Relaxed structures: Fm-3m Cu(111) on R3m KBrO3(11-20)

15 cells of Cu(111) on 3 of KBrO3(11-20), with [01-1] along [2-201]; the film is strained by +3.0% and −4.2% in the plane and +0.5% along its normal. The learned potential PET-MAD placed the film on the substrate, for up to three pairs of terminations. DFT then relaxed up to 6 Å on each side of the interface, with the rest of the substrate held and the rest of the film rigid, and the same atoms of each slab alone.

The interface (Br21Cu90K21O63), relaxed in r2SCAN+rVV10:
195
Lattice="-3.7367 6.2914 0 -9.2344 -6.2914 0 0 0 46.08" pbc="T T F"
O -10.828 -1.426 7.04
O -6.504 -1.426 7.04
O -2.18 -1.426 7.04
Br -11.013 -2.824 7.919
Br -6.689 -2.824 7.919
Br -6.102 3.468 7.919
O -9.496 -3.494 8.04
O -5.172 -3.494 8.04
O -4.585 2.798 8.04
K -8.721 -0.009 8.22
K -4.397 -0.009 8.22
K -0.074 -0.009 8.22
O -11.328 -2.247 9.45
O -7.005 -2.247 9.45
O -6.418 4.045 9.45
O -10.978 1.011 9.755
O -6.654 1.011 9.755
O -2.33 1.011 9.755
K -9.055 -3.283 11.021
K -8.468 3.009 11.021
K -4.144 3.009 11.021
O -9.217 -0.412 11.064
O -4.893 -0.412 11.064
Br -10.838 -0.02 11.06
Br -6.514 -0.02 11.06
Br -2.191 -0.02 11.06
O -4.306 5.88 11.064
O -11.008 0.98 12.383
O -6.684 0.98 12.383
O -2.36 0.98 12.383
O -11.301 -2.165 12.703
O -6.977 -2.165 12.703
O -6.391 4.126 12.703
O -9.505 -3.568 14.019
Br -6.811 -3.187 14.019
K -8.76 -0.144 14.019
K -4.436 -0.144 14.019
O -8.918 2.724 14.019
O -4.594 2.724 14.019
Br -6.224 3.104 14.019
Br -1.901 3.104 14.019
K -3.849 6.147 14.019
O -11.301 -2.165 15.335
O -6.977 -2.165 15.335
O -6.391 4.126 15.335
O -11.008 0.98 15.655
O -6.684 0.98 15.655
O -2.36 0.98 15.655
K -9.053 -3.29 16.971
O -9.211 -0.422 16.971
O -4.888 -0.422 16.971
Br -10.841 -0.041 16.971
Br -6.518 -0.041 16.971
Br -2.194 -0.041 16.971
K -8.466 3.002 16.971
K -4.143 3.002 16.971
O -4.301 5.87 16.971
O -11.008 0.98 18.286
O -6.684 0.98 18.286
O -2.36 0.98 18.286
O -11.301 -2.165 18.607
O -6.977 -2.165 18.607
O -6.391 4.126 18.607
O -9.505 -3.568 19.922
Br -6.811 -3.187 19.922
K -8.76 -0.144 19.922
K -4.436 -0.144 19.922
O -8.918 2.724 19.922
O -4.594 2.724 19.922
Br -6.224 3.104 19.922
Br -1.901 3.104 19.922
K -3.849 6.147 19.922
O -11.301 -2.165 21.238
O -6.977 -2.165 21.238
O -6.391 4.126 21.238
O -11.008 0.98 21.558
O -6.684 0.98 21.558
O -2.36 0.98 21.558
K -9.156 -3.303 22.829
K -8.472 3.001 22.844
O -4.287 5.873 22.848
O -9.201 -0.361 22.853
O -4.912 -0.392 22.932
Br -10.827 -0.006 22.887
Br -6.535 -0.001 22.893
Br -2.177 -0.043 22.861
K -3.916 3.076 23.03
O -6.704 1.031 24.198
O -2.317 0.972 24.166
O -10.982 1.064 24.162
O -7.138 -2.237 24.371
O -6.312 4.004 24.433
O -11.057 -2.115 24.699
K -8.967 -0.063 25.652
K -4.433 0.175 25.668
K -3.603 6.043 25.713
O -5.227 -3.345 25.789
Br -6.804 -2.84 25.87
Br -10.258 -3.133 25.967
Br -6.143 3.476 25.988
O -4.575 2.948 26.102
O -6.709 -1.363 26.753
O -2.374 -1.3 26.813
O -8.587 -4.559 27.659
O -10.822 -0.616 27.675
Cu -10.962 -3.235 28.745
Cu -10.741 1.026 28.692
Cu -12.217 -1.171 28.838
Cu -1.845 -1.173 28.799
Cu -6.91 -1.146 28.786
Cu -4.303 3.025 28.829
Cu -8.301 -3.194 28.897
Cu -9.499 -1.139 28.88
Cu -0.565 0.935 28.857
Cu -5.609 0.952 28.925
Cu -3.078 0.962 28.92
Cu -5.647 -3.25 28.972
Cu -4.372 -1.137 28.965
Cu -8.164 0.957 28.952
Cu -6.88 3.009 28.977
Cu -4.23 4.554 30.842
Cu -7.037 -3.864 30.91
Cu -9.637 -3.838 30.893
Cu -10.867 -1.752 30.892
Cu -5.675 -1.76 30.943
Cu -3.065 -1.768 30.944
Cu -8.248 -1.743 30.874
Cu -6.895 0.322 30.934
Cu -1.736 0.335 30.889
Cu -12.111 0.355 30.881
Cu -9.541 0.35 30.897
Cu -5.54 2.44 30.941
Cu -2.959 2.467 30.869
Cu -4.315 0.335 30.955
Cu -8.162 2.422 30.984
Cu -10.829 -0.291 32.95
Cu -0.443 -0.289 32.948
Cu -1.691 1.808 32.947
Cu -2.938 3.912 32.944
Cu -8.342 -4.479 32.954
Cu -9.571 -2.377 32.95
Cu -6.986 -2.385 32.963
Cu -4.379 -2.388 32.984
Cu -8.231 -0.281 32.958
Cu -5.625 -0.293 32.985
Cu -3.021 -0.293 32.977
Cu -9.484 1.804 32.974
Cu -6.861 1.806 32.977
Cu -4.26 1.807 32.963
Cu -5.504 3.906 32.973
Cu -9.608 -5.096 35.017
Cu -10.854 -2.999 35.017
Cu -8.26 -2.999 35.017
Cu -5.665 -2.999 35.017
Cu -12.099 -0.902 35.017
Cu -9.505 -0.902 35.017
Cu -6.911 -0.902 35.017
Cu -4.317 -0.902 35.017
Cu -1.723 -0.902 35.017
Cu -10.751 1.195 35.017
Cu -8.157 1.195 35.017
Cu -5.562 1.195 35.017
Cu -2.968 1.195 35.017
Cu -6.808 3.292 35.017
Cu -4.214 3.292 35.017
Cu -9.55 -3.61 37.058
Cu -6.956 -3.61 37.058
Cu -10.795 -1.513 37.058
Cu -8.201 -1.513 37.058
Cu -5.607 -1.513 37.058
Cu -3.013 -1.513 37.058
Cu -12.041 0.585 37.058
Cu -9.447 0.585 37.058
Cu -6.853 0.585 37.058
Cu -4.258 0.585 37.058
Cu -1.664 0.585 37.058
Cu -8.098 2.682 37.058
Cu -5.504 2.682 37.058
Cu -2.91 2.682 37.058
Cu -4.155 4.779 37.058
Cu -8.246 -4.221 39.093
Cu -9.492 -2.123 39.093
Cu -6.897 -2.123 39.093
Cu -4.303 -2.123 39.093
Cu -10.737 -0.026 39.093
Cu -8.143 -0.026 39.093
Cu -5.549 -0.026 39.093
Cu -2.955 -0.026 39.093
Cu -0.36 -0.026 39.093
Cu -9.389 2.071 39.093
Cu -6.794 2.071 39.093
Cu -4.2 2.071 39.093
Cu -1.606 2.071 39.093
Cu -5.446 4.168 39.093
Cu -2.852 4.168 39.093

The strained slab of Fm-3m Cu(111) alone (Cu90), relaxed in r2SCAN+rVV10:
90
Lattice="-3.7367 6.2914 0 -9.2344 -6.2914 0 0 0 24" pbc="T T F"
Cu -9.658 -5.324 6.889
Cu -10.903 -3.226 6.888
Cu -8.309 -3.226 6.889
Cu -5.714 -3.226 6.888
Cu -12.148 -1.129 6.887
Cu -9.554 -1.129 6.888
Cu -6.96 -1.129 6.888
Cu -4.366 -1.129 6.889
Cu -1.772 -1.129 6.888
Cu -10.799 0.968 6.888
Cu -8.205 0.968 6.887
Cu -5.611 0.968 6.888
Cu -3.017 0.968 6.888
Cu -6.857 3.065 6.888
Cu -4.262 3.066 6.888
Cu -9.599 -3.837 8.919
Cu -7.004 -3.837 8.919
Cu -10.844 -1.739 8.918
Cu -8.25 -1.739 8.918
Cu -5.656 -1.739 8.919
Cu -3.062 -1.739 8.919
Cu -12.089 0.358 8.918
Cu -9.495 0.358 8.918
Cu -6.901 0.358 8.918
Cu -4.308 0.358 8.919
Cu -1.714 0.358 8.919
Cu -8.147 2.455 8.918
Cu -5.552 2.455 8.918
Cu -2.958 2.455 8.918
Cu -4.204 4.553 8.918
Cu -8.314 -4.474 10.968
Cu -9.56 -2.377 10.969
Cu -6.966 -2.377 10.969
Cu -4.371 -2.377 10.969
Cu -10.805 -0.279 10.968
Cu -8.211 -0.28 10.968
Cu -5.617 -0.279 10.968
Cu -3.023 -0.279 10.969
Cu -0.428 -0.279 10.968
Cu -9.456 1.818 10.968
Cu -6.862 1.818 10.968
Cu -4.268 1.818 10.968
Cu -1.674 1.818 10.969
Cu -5.513 3.915 10.968
Cu -2.919 3.915 10.968
Cu -9.594 -5.072 13.02
Cu -10.839 -2.975 13.02
Cu -8.245 -2.975 13.02
Cu -5.651 -2.975 13.02
Cu -12.085 -0.878 13.02
Cu -9.491 -0.878 13.02
Cu -6.896 -0.878 13.02
Cu -4.302 -0.878 13.02
Cu -1.708 -0.878 13.02
Cu -10.736 1.219 13.02
Cu -8.142 1.219 13.02
Cu -5.548 1.219 13.02
Cu -2.954 1.219 13.02
Cu -6.793 3.316 13.02
Cu -4.199 3.316 13.02
Cu -9.535 -3.586 15.06
Cu -6.941 -3.586 15.06
Cu -10.781 -1.489 15.06
Cu -8.187 -1.489 15.06
Cu -5.592 -1.489 15.06
Cu -2.998 -1.489 15.06
Cu -12.026 0.608 15.06
Cu -9.432 0.608 15.06
Cu -6.838 0.609 15.06
Cu -4.244 0.609 15.06
Cu -1.649 0.608 15.06
Cu -8.084 2.706 15.06
Cu -5.489 2.706 15.06
Cu -2.895 2.706 15.06
Cu -4.141 4.803 15.06
Cu -8.232 -4.197 17.095
Cu -9.477 -2.099 17.095
Cu -6.883 -2.099 17.095
Cu -4.289 -2.099 17.095
Cu -10.723 -0.002 17.095
Cu -8.128 -0.002 17.095
Cu -5.534 -0.002 17.095
Cu -2.94 -0.002 17.095
Cu -0.346 -0.002 17.095
Cu -9.374 2.095 17.095
Cu -6.78 2.095 17.095
Cu -4.186 2.095 17.095
Cu -1.591 2.095 17.095
Cu -5.431 4.192 17.095
Cu -2.837 4.192 17.095
